Relaxed point defects in Ti3Nb7B20 (Pmmm)

Each is one defect in a periodic cell, named by the atoms that it adds and removes. Nearby atoms may have rearranged, and its site needn't be the most stable one. Unless it was free, the lattice is the bulk crystal's, which may come from another functional.

One interstitial H atom (B40HNb14Ti6), relaxed in r2SCAN with the lattice free:
61
Lattice="-15.4437 5.3501 -0.0024 -15.4434 -0.0004 3.2897 30.8879 0.0015 0.0057" pbc="T T T"
Nb 3.086 0 0
Nb 12.368 0.008 0.01
Ti 15.453 0.001 0.004
Ti -4.635 2.671 0.005
Nb -1.533 2.675 0.01
Nb 1.553 2.675 0.001
Ti 10.777 2.655 0.002
Nb 13.935 2.661 0.004
Nb 17 2.675 0.003
B -7.725 0.897 1.639
B -4.633 0.905 1.645
B -1.517 0.878 1.646
B 1.536 0.884 1.645
B 4.63 0.91 1.645
B 7.719 0.897 1.648
B 10.811 0.916 1.647
B 13.927 0.891 1.649
B 20.073 0.91 1.648
B -12.338 1.789 1.643
B -9.291 1.791 1.643
B -6.162 1.789 1.64
B -3.097 1.765 1.616
B 0.012 1.761 1.646
B 3.106 1.79 1.646
B 6.154 1.792 1.646
B -15.435 3.586 1.645
B -12.339 3.559 1.642
B -9.29 3.556 1.642
B -6.164 3.556 1.64
B -3.104 3.557 1.599
B 0.015 3.587 1.643
B 3.106 3.56 1.646
B 6.154 3.557 1.645
B 9.285 3.557 1.649
B -20.072 4.437 1.647
B -10.814 4.439 1.644
B 4.63 4.439 1.647
B -16.967 4.461 1.647
B -13.909 4.464 1.644
B -7.726 4.45 1.643
B -4.65 4.452 1.61
B -1.503 4.477 1.623
B 1.539 4.465 1.647
B 7.72 4.45 1.647
B 16.981 0.885 1.651
B 9.282 1.792 1.651
B 12.347 1.795 1.652
B 15.456 1.766 1.652
B 12.348 3.563 1.706
H -3.13 3.536 3
Nb -9.264 0 3.287
Nb 3.086 0 3.291
Nb 12.367 0.036 3.294
Ti -10.812 2.674 3.289
Nb -7.728 2.673 3.289
Ti 4.633 2.675 3.292
Nb 7.716 2.674 3.292
Nb -21.625 5.349 3.286
Nb -9.266 5.35 3.29
Nb -6.18 5.346 3.289
Ti 0.01 5.349 3.291
